Relaxed surfaces of La5RhBi2 (Pnma)

Miller indices refer to the conventional cell with roughly a = 13.1 Å, b = 9.4 Å, c = 8.5 Å. A slab's termination, or an adsorbate's site, needn't be the most stable one. Unless it was free, the lattice is the bulk crystal's, which may come from another functional.

A (001) slab (16 Bi, 40 La and 8 Rh atoms, net moment 3.6 μB), relaxed in r2SCAN+rVV10:
64
Lattice="9.3167 0 0 0 12.9807 0 0 0 31.4704" pbc="T T F"
La 0.061 5.484 7.836
La 4.598 5.484 7.836
La 6.988 8.814 8.245
La 2.329 8.825 8.423
Bi 0.002 2.261 8.793
Bi 4.656 2.261 8.793
La 6.988 12.979 8.854
Rh 6.988 6.413 9.319
La 2.329 0.061 9.479
Rh 2.329 6.389 9.515
Bi 4.738 10.741 9.942
Bi 9.237 10.741 9.942
La 6.988 3.95 10.542
La 2.329 3.86 10.627
La 4.743 7.318 11.029
La 9.232 7.318 11.029
La 5.044 0.841 12.001
La 8.931 0.841 12.001
La 2.329 10.531 12.349
La 6.988 10.473 12.56
Rh 2.329 0.246 12.894
Bi 4.694 4.281 13.001
Bi 9.281 4.281 13.001
La 2.329 6.569 13.45
La 6.988 6.54 13.944
Bi 0.067 8.846 14.285
Bi 4.592 8.846 14.285
Rh 6.988 12.827 14.295
La 2.329 2.55 14.62
La 6.988 2.678 14.862
La 0.31 12.228 15.177
La 4.349 12.228 15.177
La 0.31 5.738 16.293
La 4.349 5.738 16.293
La 6.988 9.168 16.608
La 2.329 9.041 16.85
Bi 0.067 2.356 17.185
Bi 4.592 2.356 17.185
Rh 6.988 6.336 17.176
La 6.988 0.049 17.527
La 2.329 0.079 18.02
Bi 4.694 10.771 18.469
Bi 9.281 10.771 18.469
Rh 2.329 6.736 18.576
La 6.988 3.983 18.91
La 2.329 4.041 19.122
La 5.044 7.331 19.469
La 8.931 7.331 19.469
La 4.743 0.828 20.442
La 9.232 0.828 20.442
La 2.329 10.35 20.844
La 6.988 10.44 20.928
Bi 4.738 4.251 21.528
Bi 9.237 4.251 21.528
La 2.329 6.552 21.991
Rh 2.329 12.88 21.955
Rh 6.988 12.903 22.151
La 6.988 6.489 22.617
Bi 0.002 8.751 22.677
Bi 4.656 8.751 22.677
La 2.329 2.335 23.047
La 6.988 2.324 23.226
La 0.061 11.975 23.634
La 4.598 11.975 23.634

A (011) slab (16 Bi, 40 La and 8 Rh atoms, net moment 5.1 μB), relaxed in r2SCAN+rVV10 with the first 24 atoms held:
64
Lattice="12.575 0 0 0 12.9807 0 0 0 27.246" pbc="T T F"
Rh 4.959 0.157 11.621
Rh 11.246 6.334 11.621
La 4.823 6.537 11.771
La 11.11 12.934 11.771
La 8.335 7.303 11.913
La 2.048 12.168 11.913
La 7.623 0.813 12.7
La 1.335 5.678 12.7
La 3.881 2.537 12.81
La 10.168 3.953 12.81
Bi 0.496 2.263 13.169
Bi 6.784 4.227 13.169
Bi 5.791 8.753 14.077
Bi 12.079 10.718 14.077
La 2.407 9.027 14.436
La 8.694 10.444 14.436
La 11.24 7.303 14.546
La 4.952 12.168 14.546
La 10.527 0.813 15.333
La 4.24 5.678 15.333
La 1.465 0.047 15.475
La 7.752 6.443 15.475
Rh 1.329 6.647 15.625
Rh 7.616 12.824 15.625
Bi 11.374 8.744 7.733
Bi 5.087 10.727 7.733
La 4.622 7.372 8.292
La 8.053 9.171 8.272
La 1.765 10.3 8.272
La 10.909 12.099 8.292
La 7.175 0.021 9.037
La 0.888 6.469 9.037
La 3.8 0.704 9.204
La 10.088 5.787 9.204
Rh 6.796 6.955 9.594
Rh 0.509 12.516 9.594
Bi 9.54 2.278 9.803
Bi 3.252 4.212 9.803
La 0.31 2.588 9.866
La 6.598 3.902 9.866
Bi 2.425 8.665 11.019
Bi 8.713 10.806 11.019
La 11.695 9.148 11.103
La 5.408 10.324 11.103
La 7.167 2.657 16.143
La 0.88 3.833 16.143
Bi 3.862 2.175 16.227
Bi 10.15 4.316 16.227
Bi 9.323 8.768 17.442
La 5.977 9.078 17.38
La 12.265 10.393 17.38
Bi 3.035 10.703 17.442
Rh 12.066 0.465 17.652
Rh 5.779 6.026 17.652
La 2.487 7.194 18.042
La 8.775 12.277 18.042
La 11.687 6.511 18.209
La 5.4 12.96 18.209
La 1.666 0.881 18.954
La 10.81 2.681 18.974
La 4.522 3.81 18.974
La 7.953 5.609 18.954
Bi 7.488 2.253 19.513
Bi 1.201 4.237 19.513

A (100) slab (8 Bi, 20 La and 4 Rh atoms, net moment 3.5 μB), relaxed in r2SCAN+rVV10 with the first 14 atoms held:
32
Lattice="8.4457 0 0 0 9.3167 0 0 0 27.1702" pbc="T T F"
La 5.804 0.369 11.235
La 5.804 4.289 11.235
Rh 4.814 6.988 11.891
La 8.057 6.988 12
La 0.388 2.329 12.094
Rh 3.632 2.329 12.204
La 2.642 5.027 12.86
La 2.642 8.948 12.86
Bi 7.776 0.062 14.31
Bi 7.776 4.596 14.31
La 5.237 2.329 14.584
La 5.453 6.988 14.651
La 1.23 2.329 15.934
La 1.014 6.988 16.001
Bi 4.948 0.037 7.927
Bi 4.948 4.621 7.927
La 7.195 2.329 8.21
La 7.047 6.988 8.311
La 3.047 2.329 9.337
La 3.185 6.988 9.477
Bi 0.625 4.694 9.739
Bi 0.625 9.281 9.739
Bi 3.567 4.75 16.398
Bi 3.567 9.225 16.398
La 6.807 0.374 17.535
La 6.807 4.284 17.535
Rh 7.344 6.988 18.075
Rh 0.915 2.329 18.726
La 3.746 2.329 18.748
La 4.669 6.988 18.782
La 1.284 5.032 19.131
La 1.284 8.943 19.131

A (101) slab (16 Bi, 40 La and 8 Rh atoms, net moment 5.3 μB), relaxed in r2SCAN+rVV10 with the first 26 atoms held:
64
Lattice="9.3167 0 0 0 15.4864 0 0 0 29.3824" pbc="T T F"
Rh 6.988 1.849 12.442
La 6.988 12.899 12.422
Rh 2.329 9.855 12.613
La 2.329 12.726 12.566
La 0.369 0.76 12.914
La 4.289 0.76 12.914
Bi 4.721 6.212 13.776
Bi 9.254 6.212 13.776
La 5.027 9.865 13.801
La 8.948 9.865 13.801
La 2.329 3.876 14.266
La 6.988 3.815 14.483
Bi 4.721 13.224 14.899
Bi 9.254 13.224 14.899
La 6.988 0.173 15.221
La 2.329 7.994 15.272
La 6.988 7.492 15.872
La 2.329 15.314 15.923
Bi 0.062 2.262 16.245
Bi 4.596 2.262 16.245
La 2.329 11.671 16.661
La 6.988 11.61 16.878
La 0.369 5.621 17.343
La 4.289 5.621 17.343
Bi 0.062 9.275 17.368
Bi 4.596 9.275 17.368
Bi 4.743 2.594 8
Bi 9.232 2.594 8
La 6.988 4.931 7.959
La 2.329 4.76 8.218
La 2.329 12.648 8.249
La 6.988 11.842 8.981
Bi 0.025 6.901 9.211
Bi 4.634 6.901 9.211
La 2.329 0.973 9.555
La 6.988 0.782 9.714
Bi 0.064 13.863 10.216
Bi 4.595 13.863 10.216
La 0.514 10.183 10.261
La 4.145 10.183 10.261
La 4.972 3.903 11.133
La 9.003 3.903 11.133
La 6.988 7.486 11.449
Rh 6.988 10.36 11.453
La 2.329 7.066 11.617
Rh 2.329 2.711 11.753
La 4.984 14.648 18.247
La 8.991 14.648 18.247
La 6.988 2.736 18.613
La 2.329 2.533 18.785
Rh 2.329 13.287 18.879
Rh 6.988 5.461 18.983
Rh 2.329 5.358 19.414
Rh 6.988 12.862 19.425
La 6.988 8.022 19.545
La 2.329 8.186 19.637
La 0.168 11.411 20.053
La 4.49 11.411 20.053
Bi 4.753 1.485 20.827
Bi 9.222 1.485 20.827
La 4.703 4.892 20.918
La 9.272 4.892 20.918
La 2.329 14.656 21.077
La 6.988 14.634 21.512
